Relaxed structures: I41md TaP(101) on P-4m2 CdZnTe2(100) [zincblende (110)]

6 cells of TaP(101) on 4 of CdZnTe2(100), with [1-3-1] along [011]; the film is strained by +0.7% and −4.6% in the plane and +1.6% along its normal. The learned potential PET-MAD placed the film on the substrate, for up to three pairs of terminations. DFT then relaxed up to 6 Å on each side of the interface, with the rest of the substrate held and the rest of the film rigid, and the same atoms of each slab alone.

The interface (20 Cd, 48 P, 48 Ta, 40 Te and 20 Zn atoms), relaxed in r2SCAN+rVV10:
176
Lattice="4.4305 6.3806 0 -13.2915 6.3806 0 0 0 48" pbc="T T F"
Te -6.65 4.465 7.133
Te -2.219 4.465 7.133
Te 2.211 4.465 7.133
Te -6.65 10.846 7.133
Cd -8.865 5.92 7.852
Cd -4.434 5.92 7.852
Cd -0.004 5.92 7.852
Cd -8.865 12.3 7.852
Zn -6.648 3.23 9.439
Zn -2.218 3.23 9.439
Zn 2.213 3.23 9.439
Zn -6.648 9.61 9.439
Te -0.003 1.747 9.498
Te -8.864 8.128 9.498
Te -4.434 8.128 9.498
Te -0.003 8.128 9.498
Cd 0 0 11.702
Te -6.646 4.653 11.702
Te -2.215 4.653 11.702
Te 2.215 4.653 11.702
Cd -8.861 6.381 11.702
Cd -4.431 6.381 11.702
Cd 0 6.381 11.702
Te -6.646 11.034 11.702
Te 0 1.727 13.917
Zn -6.646 3.19 13.917
Zn -2.215 3.19 13.917
Zn 2.215 3.19 13.917
Te -8.861 8.108 13.917
Te -4.431 8.108 13.917
Te 0 8.108 13.917
Zn -6.646 9.571 13.917
Cd 0 0 16.133
Te -6.646 4.653 16.133
Te -2.215 4.653 16.133
Te 2.215 4.653 16.133
Cd -8.861 6.381 16.133
Cd -4.431 6.381 16.133
Cd 0 6.381 16.133
Te -6.646 11.034 16.133
Te 0 1.727 18.348
Zn -6.646 3.19 18.348
Zn -2.215 3.19 18.348
Zn 2.215 3.19 18.348
Te -8.861 8.108 18.348
Te -4.431 8.108 18.348
Te 0 8.108 18.348
Zn -6.646 9.571 18.348
Cd 0 0 20.563
Te -6.646 4.653 20.563
Te -2.215 4.653 20.563
Te 2.215 4.653 20.563
Cd -8.861 6.381 20.563
Cd -4.431 6.381 20.563
Cd 0 6.381 20.563
Te -6.646 11.034 20.563
Te -0.027 8.212 22.693
Zn -6.603 9.473 22.734
Zn -2.326 9.485 22.71
Zn -11.005 9.569 22.74
Te 0.05 1.802 22.766
Zn -2.18 3.262 22.843
Te -8.839 8.056 22.775
Te -4.435 7.918 22.965
Te 2.088 5.118 24.527
Cd -0.399 6.434 24.749
Cd -13.125 6.31 24.801
Te -6.595 10.898 24.946
Te -6.622 4.45 24.991
Cd -8.803 6.184 25
Te -2.211 4.395 25.24
Cd -4.439 6.249 25.4
Te -9.468 8.585 26.348
Zn 1.819 4.009 26.801
Zn -0.624 3.711 27.499
Te -12.609 7.134 27.549
Te -6.531 7.318 27.513
Te -0.71 7.344 27.503
Zn -7.494 10.273 27.466
Zn -6.314 3.918 27.571
P -8.744 4.9 28.611
P -3.585 8.188 28.641
P -2.123 1.807 28.667
P -2.825 4.88 28.657
P 3.058 4.889 28.664
P -9.582 8.137 28.791
Ta -4.235 2.945 29.342
Ta 1.556 2.929 29.316
Ta -10.823 6.005 29.354
Ta -4.846 6.088 29.382
Ta 1.004 6.104 29.363
Ta -5.67 9.294 29.372
Ta -7.883 6.838 30.035
Ta -0.541 0.47 30.072
Ta -7.157 3.664 30.103
Ta -1.276 3.65 30.139
Ta -1.999 6.849 30.052
Ta -8.634 10.055 30.101
P -11.695 7.554 31.127
P -5.772 7.557 31.14
P 0.128 7.571 31.129
P -5.045 4.39 31.162
P 0.852 4.381 31.157
P -6.521 10.754 31.161
P -7.949 5.171 31.929
P -2.038 5.181 31.947
P -8.68 8.342 31.924
P -2.771 8.352 31.934
P -9.431 11.536 31.932
P -1.3 1.966 31.962
Ta -3.392 3.121 32.514
Ta -10.033 6.307 32.511
Ta -4.124 6.31 32.52
Ta 1.773 6.303 32.51
Ta -10.776 9.489 32.51
Ta -4.867 9.499 32.515
Ta 0.363 0.711 33.291
Ta -6.289 3.912 33.289
Ta -0.38 3.91 33.292
Ta -7.019 7.1 33.289
Ta -1.11 7.103 33.29
Ta -7.769 10.287 33.289
P -4.152 4.607 34.392
P 1.756 4.607 34.392
P -10.798 7.797 34.392
P -4.89 7.797 34.392
P 1.017 7.797 34.392
P -5.629 10.988 34.392
P -0.412 2.217 35.171
P -7.058 5.407 35.171
P -1.151 5.407 35.171
P -7.797 8.597 35.171
P -1.889 8.597 35.171
P -8.535 11.787 35.171
Ta -2.5 3.358 35.742
Ta -9.146 6.548 35.742
Ta -3.239 6.548 35.742
Ta 2.669 6.548 35.742
Ta -9.884 9.738 35.742
Ta -3.977 9.738 35.742
Ta -5.411 4.152 36.527
Ta 0.497 4.152 36.527
Ta -12.056 7.343 36.527
Ta -6.149 7.343 36.527
Ta -0.242 7.343 36.527
Ta -6.888 10.533 36.527
P -2.518 1.667 37.579
P -9.164 4.857 37.579
P -3.257 4.857 37.579
P 2.651 4.857 37.579
P -9.902 8.047 37.579
P -3.995 8.047 37.579
P 0.477 2.458 38.447
P -6.169 5.649 38.447
P -0.261 5.649 38.447
P -6.907 8.839 38.447
P -1 8.839 38.447
P -7.646 12.029 38.447
Ta -1.651 3.589 38.988
Ta -8.297 6.78 38.988
Ta -2.39 6.78 38.988
Ta 3.518 6.78 38.988
Ta -9.035 9.97 38.988
Ta -3.128 9.97 38.988
Ta -4.421 4.419 39.629
Ta 1.487 4.419 39.629
Ta -11.066 7.609 39.629
Ta -5.159 7.609 39.629
Ta 0.748 7.609 39.629
Ta -5.898 10.8 39.629
P -1.769 1.934 40.882
P -8.415 5.124 40.882
P -2.508 5.124 40.882
P 3.4 5.124 40.882
P -9.154 8.315 40.882
P -3.246 8.315 40.882

The strained slab of I41md TaP(101) alone (48 P and 48 Ta atoms), relaxed in r2SCAN+rVV10:
96
Lattice="4.4305 6.3806 0 -13.2915 6.3806 0 0 0 25.6" pbc="T T F"
P -2.168 1.71 6.739
P -8.814 4.9 6.739
P -2.907 4.9 6.739
P 3.001 4.9 6.739
P -9.552 8.091 6.739
P -3.645 8.091 6.739
Ta -4.223 2.896 7.385
Ta 1.684 2.897 7.385
Ta -10.869 6.087 7.386
Ta -4.962 6.087 7.385
Ta 0.946 6.087 7.385
Ta -5.7 9.277 7.385
Ta -0.513 0.441 8.075
Ta -7.158 3.631 8.075
Ta -1.251 3.631 8.075
Ta -7.897 6.821 8.075
Ta -1.99 6.821 8.075
Ta -8.635 10.011 8.075
P -5.04 4.365 9.16
P 0.868 4.365 9.16
P -11.685 7.555 9.16
P -5.778 7.555 9.16
P 0.129 7.555 9.16
P -6.516 10.746 9.16
P -1.272 1.96 9.945
P -7.918 5.151 9.945
P -2.011 5.151 9.945
P -8.656 8.341 9.945
P -2.749 8.341 9.945
P -9.395 11.531 9.945
Ta -3.371 3.101 10.511
Ta -10.017 6.291 10.511
Ta -4.109 6.291 10.511
Ta 1.798 6.291 10.511
Ta -10.755 9.482 10.511
Ta -4.848 9.482 10.511
Ta 0.384 0.706 11.3
Ta -6.262 3.896 11.3
Ta -0.355 3.896 11.3
Ta -7 7.086 11.3
Ta -1.093 7.086 11.3
Ta -7.739 10.277 11.3
P -4.127 4.592 12.401
P 1.78 4.592 12.401
P -10.773 7.782 12.401
P -4.866 7.782 12.401
P 1.042 7.782 12.401
P -5.604 10.972 12.401
P -0.388 2.201 13.18
P -7.034 5.392 13.18
P -1.126 5.392 13.18
P -7.772 8.582 13.18
P -1.865 8.582 13.18
P -8.51 11.772 13.18
Ta -2.476 3.342 13.751
Ta -9.121 6.533 13.751
Ta -3.214 6.533 13.751
Ta 2.693 6.533 13.751
Ta -9.86 9.723 13.751
Ta -3.953 9.723 13.751
Ta -5.386 4.137 14.536
Ta 0.521 4.137 14.536
Ta -12.032 7.327 14.536
Ta -6.125 7.327 14.536
Ta -0.217 7.327 14.536
Ta -6.863 10.518 14.536
P -2.494 1.651 15.589
P -9.139 4.842 15.589
P -3.232 4.842 15.589
P 2.675 4.842 15.589
P -9.878 8.032 15.589
P -3.97 8.032 15.589
P 0.502 2.443 16.457
P -6.144 5.633 16.457
P -0.237 5.633 16.457
P -6.883 8.824 16.457
P -0.975 8.824 16.457
P -7.621 12.014 16.457
Ta -1.627 3.574 16.998
Ta -8.273 6.764 16.998
Ta -2.365 6.764 16.998
Ta 3.542 6.764 16.998
Ta -9.011 9.955 16.998
Ta -3.104 9.955 16.998
Ta -4.396 4.404 17.638
Ta 1.511 4.404 17.638
Ta -11.042 7.594 17.638
Ta -5.135 7.594 17.638
Ta 0.773 7.594 17.638
Ta -5.873 10.785 17.638
P -1.745 1.919 18.891
P -8.391 5.109 18.891
P -2.483 5.109 18.891
P 3.424 5.109 18.891
P -9.129 8.299 18.891
P -3.222 8.299 18.891

The interface (20 Cd, 48 P, 48 Ta, 40 Te and 20 Zn atoms), relaxed in r2SCAN+rVV10:
176
Lattice="4.4305 6.3806 0 -13.2915 6.3806 0 0 0 48" pbc="T T F"
Te -0.002 1.645 6.968
Te -8.863 8.025 6.968
Te -4.432 8.025 6.968
Te -0.002 8.025 6.968
Zn -2.219 2.778 7.757
Zn -11.079 9.159 7.757
Zn -6.649 9.159 7.757
Zn -2.219 9.159 7.757
Cd 0.002 0.088 9.312
Cd -8.86 6.468 9.312
Cd -4.429 6.468 9.312
Cd 0.001 6.468 9.312
Te -6.646 4.718 9.481
Te -2.216 4.718 9.481
Te 2.215 4.718 9.481
Te -6.646 11.098 9.481
Te 0 1.727 11.636
Zn -6.646 3.19 11.636
Zn -2.215 3.19 11.636
Zn 2.215 3.19 11.636
Te -8.861 8.108 11.636
Te -4.431 8.108 11.636
Te 0 8.108 11.636
Zn -6.646 9.571 11.636
Cd 0 0 13.852
Te -6.646 4.653 13.852
Te -2.215 4.653 13.852
Te 2.215 4.653 13.852
Cd -8.861 6.381 13.852
Cd -4.431 6.381 13.852
Cd 0 6.381 13.852
Te -6.646 11.034 13.852
Te 0 1.727 16.067
Zn -6.646 3.19 16.067
Zn -2.215 3.19 16.067
Zn 2.215 3.19 16.067
Te -8.861 8.108 16.067
Te -4.431 8.108 16.067
Te 0 8.108 16.067
Zn -6.646 9.571 16.067
Cd 0 0 18.282
Te -6.646 4.653 18.282
Te -2.215 4.653 18.282
Te 2.215 4.653 18.282
Cd -8.861 6.381 18.282
Cd -4.431 6.381 18.282
Cd 0 6.381 18.282
Te -6.646 11.034 18.282
Te 0 1.727 20.497
Zn -6.646 3.19 20.497
Zn -2.215 3.19 20.497
Zn 2.215 3.19 20.497
Te -8.861 8.108 20.497
Te -4.431 8.108 20.497
Te 0 8.108 20.497
Zn -6.646 9.571 20.497
Te 2.12 4.671 22.588
Te -6.746 4.688 22.687
Te -2.266 4.677 22.695
Cd 4.368 6.332 22.707
Cd -4.494 6.365 22.714
Te -6.652 11.051 22.67
Cd -0.032 6.449 22.772
Cd -8.957 6.484 22.794
Zn -2.365 9.17 24.439
Zn -2.408 2.831 24.514
Zn 1.932 3.332 24.884
Te -8.964 8.322 24.901
Te -0.243 1.527 25.027
Zn -6.658 9.65 24.952
Te -4.557 7.923 25.063
Te -0.179 7.951 25.159
Cd 0.752 5.057 26.39
Te -11.12 5.386 26.497
Cd -9.005 7.23 27.526
Cd -1.587 0.93 27.555
Cd -3.301 7.214 27.58
Te -2.179 4.072 27.659
Te -8.022 4.063 27.757
Te -9.609 10.43 27.85
P 0.138 8.048 28.848
P -5.054 4.964 28.898
P -11.72 8.072 28.89
P -5.813 8.062 28.872
P 0.813 4.952 28.985
P -6.563 11.284 28.962
Ta -0.453 2.874 29.62
Ta -7.145 6.072 29.582
Ta -1.282 6.095 29.57
Ta -7.847 9.211 29.619
Ta -1.881 9.253 29.606
Ta -8.641 12.479 29.597
Ta -3.464 3.636 30.271
Ta 2.438 3.633 30.318
Ta -10.096 6.844 30.316
Ta -4.197 6.823 30.335
Ta 1.718 6.846 30.324
Ta -4.906 10.005 30.257
P -0.604 1.169 31.394
P -7.236 4.346 31.371
P -1.35 4.359 31.372
P -7.988 7.535 31.395
P -2.081 7.547 31.382
P -8.724 10.725 31.381
P -10.145 5.128 32.144
P -3.509 1.954 32.156
P -4.239 5.131 32.163
P 1.665 5.146 32.171
P -10.897 8.323 32.167
P -4.986 8.331 32.156
Ta -5.592 3.088 32.744
Ta 0.309 3.093 32.748
Ta -12.24 6.277 32.744
Ta -6.333 6.278 32.743
Ta -0.431 6.285 32.746
Ta -7.068 9.469 32.746
Ta -2.581 3.883 33.521
Ta -9.236 7.066 33.517
Ta -3.326 7.073 33.518
Ta 2.579 7.076 33.521
Ta -9.971 10.261 33.526
Ta -4.059 10.264 33.515
P 0.285 1.389 34.622
P -6.361 4.579 34.622
P -0.453 4.579 34.622
P -7.099 7.769 34.622
P -1.192 7.769 34.622
P -7.838 10.96 34.622
P -2.621 2.189 35.401
P -9.267 5.379 35.401
P -3.36 5.379 35.401
P 2.548 5.379 35.401
P -10.005 8.569 35.401
P -4.098 8.569 35.401
Ta -4.709 3.33 35.972
Ta 1.198 3.33 35.972
Ta -11.355 6.52 35.972
Ta -5.447 6.52 35.972
Ta 0.46 6.52 35.972
Ta -6.186 9.71 35.972
Ta -0.974 0.934 36.757
Ta -7.62 4.125 36.757
Ta -1.712 4.125 36.757
Ta -8.358 7.315 36.757
Ta -2.451 7.315 36.757
Ta -9.096 10.505 36.757
P -5.465 4.829 37.809
P 0.442 4.829 37.809
P -12.111 8.02 37.809
P -6.204 8.02 37.809
P -0.297 8.02 37.809
P -6.942 11.21 37.809
P -1.732 2.431 38.678
P -8.378 5.621 38.678
P -2.47 5.621 38.678
P 3.437 5.621 38.678
P -9.116 8.811 38.678
P -3.209 8.811 38.678
Ta -3.86 3.561 39.218
Ta 2.047 3.561 39.218
Ta -10.506 6.752 39.218
Ta -4.599 6.752 39.218
Ta 1.309 6.752 39.218
Ta -5.337 9.942 39.218
Ta 0.016 1.201 39.859
Ta -6.63 4.391 39.859
Ta -0.722 4.391 39.859
Ta -7.368 7.582 39.859
Ta -1.461 7.582 39.859
Ta -8.106 10.772 39.859
P -4.717 5.096 41.112
P 1.191 5.096 41.112
P -11.363 8.287 41.112
P -5.455 8.287 41.112
P 0.452 8.287 41.112
P -6.194 11.477 41.112

The interface (20 Cd, 48 P, 48 Ta, 40 Te and 20 Zn atoms), relaxed in r2SCAN+rVV10:
176
Lattice="4.4305 6.3806 0 -13.2915 6.3806 0 0 0 48" pbc="T T F"
Te -0.002 1.645 7.078
Te -8.863 8.025 7.078
Te -4.432 8.025 7.078
Te -0.002 8.025 7.078
Zn -2.219 2.778 7.867
Zn -11.079 9.159 7.867
Zn -6.649 9.159 7.867
Zn -2.219 9.159 7.867
Cd 0.002 0.088 9.422
Cd -8.86 6.468 9.422
Cd -4.429 6.468 9.422
Cd 0.001 6.468 9.422
Te -6.646 4.718 9.591
Te -2.216 4.718 9.591
Te 2.215 4.718 9.591
Te -6.646 11.098 9.591
Te 0 1.727 11.746
Zn -6.646 3.19 11.746
Zn -2.215 3.19 11.746
Zn 2.215 3.19 11.746
Te -8.861 8.108 11.746
Te -4.431 8.108 11.746
Te 0 8.108 11.746
Zn -6.646 9.571 11.746
Cd 0 0 13.962
Te -6.646 4.653 13.962
Te -2.215 4.653 13.962
Te 2.215 4.653 13.962
Cd -8.861 6.381 13.962
Cd -4.431 6.381 13.962
Cd 0 6.381 13.962
Te -6.646 11.034 13.962
Te 0 1.727 16.177
Zn -6.646 3.19 16.177
Zn -2.215 3.19 16.177
Zn 2.215 3.19 16.177
Te -8.861 8.108 16.177
Te -4.431 8.108 16.177
Te 0 8.108 16.177
Zn -6.646 9.571 16.177
Cd 0 0 18.392
Te -6.646 4.653 18.392
Te -2.215 4.653 18.392
Te 2.215 4.653 18.392
Cd -8.861 6.381 18.392
Cd -4.431 6.381 18.392
Cd 0 6.381 18.392
Te -6.646 11.034 18.392
Te 0 1.727 20.607
Zn -6.646 3.19 20.607
Zn -2.215 3.19 20.607
Zn 2.215 3.19 20.607
Te -8.861 8.108 20.607
Te -4.431 8.108 20.607
Te 0 8.108 20.607
Zn -6.646 9.571 20.607
Te -6.576 4.713 22.745
Te -2.246 4.65 22.83
Te 2.185 4.625 22.835
Cd -8.835 6.37 22.812
Cd 4.365 6.388 22.846
Te -6.677 11.111 22.754
Cd -0.016 6.385 22.861
Cd -4.396 6.463 22.874
Zn -6.483 3.291 24.947
Te -4.405 8.412 24.897
Zn -11.058 9.359 24.934
Zn -2.315 3.063 24.956
Te -8.8 8.055 25.03
Zn -6.728 9.698 24.974
Te -0.059 1.705 25.088
Te -0.037 7.965 25.209
Te 2.287 4.693 26.948
Te -2.284 4.821 26.944
Cd -4.479 6.733 27.031
Te -6.438 4.792 27.084
Cd -8.879 6.178 27.15
Te -6.89 11.181 27.168
Cd -0.021 0.44 27.595
Cd 0.123 6.561 27.782
P -2.16 1.06 29.244
P -2.854 4.187 29.306
P -9.642 7.385 29.296
P -3.709 7.356 29.337
P -10.33 10.543 29.301
P -4.519 10.419 29.353
P 0.858 1.753 29.946
P -6.557 8.16 30.006
P -0.638 8.156 29.977
P -5.837 4.995 30.109
P 0.106 4.99 30.084
P -7.265 11.341 30.09
Ta -7.966 6.075 30.629
Ta 3.898 6.113 30.628
Ta -8.644 9.267 30.6
Ta -2.759 9.295 30.64
Ta -1.232 2.925 30.662
Ta -1.998 6.128 30.66
Ta -4.178 3.711 31.348
Ta 1.731 3.694 31.374
Ta -10.827 6.896 31.409
Ta -4.941 6.907 31.416
Ta 1.021 6.929 31.408
Ta -5.667 10.071 31.436
P -1.305 1.218 32.511
P -7.967 4.404 32.512
P -2.065 4.411 32.513
P -8.696 7.59 32.498
P -2.809 7.612 32.514
P -9.44 10.781 32.493
P -4.207 2.019 33.279
P -4.942 5.201 33.291
P 0.963 5.214 33.279
P -11.594 8.391 33.291
P -5.697 8.388 33.32
P -6.426 11.589 33.311
Ta -6.292 3.155 33.864
Ta -0.391 3.155 33.856
Ta -12.947 6.338 33.863
Ta -7.037 6.334 33.869
Ta -1.136 6.346 33.859
Ta -7.785 9.53 33.867
Ta -3.289 3.951 34.653
Ta 2.619 3.951 34.653
Ta -9.934 7.142 34.653
Ta -4.027 7.142 34.653
Ta 1.88 7.142 34.653
Ta -4.766 10.332 34.653
P -0.413 1.447 35.747
P -7.058 4.637 35.747
P -1.151 4.637 35.747
P -7.797 7.828 35.747
P -1.889 7.828 35.747
P -8.535 11.018 35.747
P -3.256 2.259 36.535
P -9.902 5.45 36.535
P -3.995 5.45 36.535
P 1.913 5.45 36.535
P -10.64 8.64 36.535
P -4.733 8.64 36.535
Ta -5.369 3.395 37.049
Ta 0.539 3.395 37.049
Ta -12.015 6.585 37.049
Ta -6.107 6.585 37.049
Ta -0.2 6.585 37.049
Ta -6.846 9.776 37.049
Ta -1.637 1.004 37.93
Ta -8.282 4.194 37.93
Ta -2.375 4.194 37.93
Ta -9.021 7.384 37.93
Ta -3.113 7.384 37.93
Ta -9.759 10.575 37.93
P 0.554 1.711 38.866
P -6.092 4.901 38.866
P -0.184 4.901 38.866
P -6.83 8.091 38.866
P -0.923 8.091 38.866
P -7.569 11.282 38.866
P -2.39 2.499 39.912
P -9.035 5.69 39.912
P -3.128 5.69 39.912
P 2.779 5.69 39.912
P -9.774 8.88 39.912
P -3.866 8.88 39.912
Ta -4.572 3.595 40.273
Ta 1.335 3.595 40.273
Ta -11.218 6.786 40.273
Ta -5.311 6.786 40.273
Ta 0.597 6.786 40.273
Ta -6.049 9.976 40.273
Ta -0.499 1.314 40.94
Ta -7.144 4.504 40.94
Ta -1.237 4.504 40.94
Ta -7.883 7.694 40.94
Ta -1.975 7.694 40.94
Ta -8.621 10.885 40.94

The strained slab of I41md TaP(101) alone (48 P and 48 Ta atoms), relaxed in r2SCAN+rVV10:
96
Lattice="4.4305 6.3806 0 -13.2915 6.3806 0 0 0 25.6" pbc="T T F"
P -3.09 4.149 6.981
P 2.817 4.148 6.981
P -9.736 7.339 6.981
P -3.829 7.339 6.981
P 2.079 7.339 6.981
P -4.567 10.529 6.981
P 0.787 1.772 7.704
P -5.859 4.963 7.704
P 0.049 4.962 7.704
P -6.597 8.153 7.704
P -0.69 8.153 7.704
P -7.335 11.343 7.704
Ta -1.342 2.889 8.28
Ta -7.988 6.08 8.28
Ta -2.081 6.08 8.28
Ta 3.827 6.08 8.28
Ta -8.726 9.27 8.28
Ta -2.819 9.27 8.28
Ta -4.235 3.698 9.074
Ta 1.673 3.698 9.074
Ta -10.88 6.888 9.074
Ta -4.973 6.888 9.074
Ta 0.934 6.888 9.074
Ta -5.712 10.078 9.074
P -1.358 1.203 10.173
P -8.004 4.394 10.173
P -2.096 4.394 10.173
P -8.742 7.584 10.173
P -2.835 7.584 10.173
P -9.48 10.774 10.173
P -4.992 5.192 10.982
P 0.915 5.192 10.982
P -11.638 8.382 10.982
P -5.731 8.382 10.982
P 0.177 8.382 10.982
P -6.469 11.572 10.982
Ta -6.346 3.142 11.556
Ta -0.439 3.142 11.556
Ta -12.992 6.332 11.556
Ta -7.085 6.332 11.556
Ta -1.177 6.332 11.556
Ta -7.823 9.523 11.556
Ta -3.337 3.94 12.339
Ta 2.571 3.94 12.339
Ta -9.982 7.13 12.339
Ta -4.075 7.13 12.339
Ta 1.832 7.13 12.339
Ta -4.814 10.32 12.339
P -0.461 1.435 13.433
P -7.106 4.626 13.433
P -1.199 4.626 13.433
P -7.845 7.816 13.433
P -1.938 7.816 13.433
P -8.583 11.006 13.433
P -3.304 2.248 14.221
P -9.95 5.438 14.221
P -4.043 5.438 14.221
P 1.865 5.438 14.221
P -10.688 8.628 14.221
P -4.781 8.628 14.221
Ta -5.417 3.383 14.735
Ta 0.491 3.383 14.735
Ta -12.062 6.574 14.735
Ta -6.155 6.574 14.735
Ta -0.248 6.574 14.735
Ta -6.894 9.764 14.735
Ta -1.685 0.992 15.616
Ta -8.33 4.182 15.616
Ta -2.423 4.182 15.616
Ta -9.069 7.373 15.616
Ta -3.161 7.373 15.616
Ta -9.807 10.563 15.616
P 0.506 1.699 16.552
P -6.14 4.889 16.552
P -0.232 4.889 16.552
P -6.878 8.08 16.552
P -0.971 8.08 16.552
P -7.617 11.27 16.552
P -2.438 2.488 17.598
P -9.083 5.678 17.598
P -3.176 5.678 17.598
P 2.731 5.678 17.598
P -9.822 8.868 17.598
P -3.914 8.868 17.598
Ta -4.62 3.584 17.959
Ta 1.287 3.584 17.959
Ta -11.266 6.774 17.959
Ta -5.359 6.774 17.959
Ta 0.549 6.774 17.959
Ta -6.097 9.964 17.959
Ta -0.547 1.302 18.626
Ta -7.192 4.492 18.626
Ta -1.285 4.492 18.626
Ta -7.931 7.683 18.626
Ta -2.023 7.683 18.626
Ta -8.669 10.873 18.626
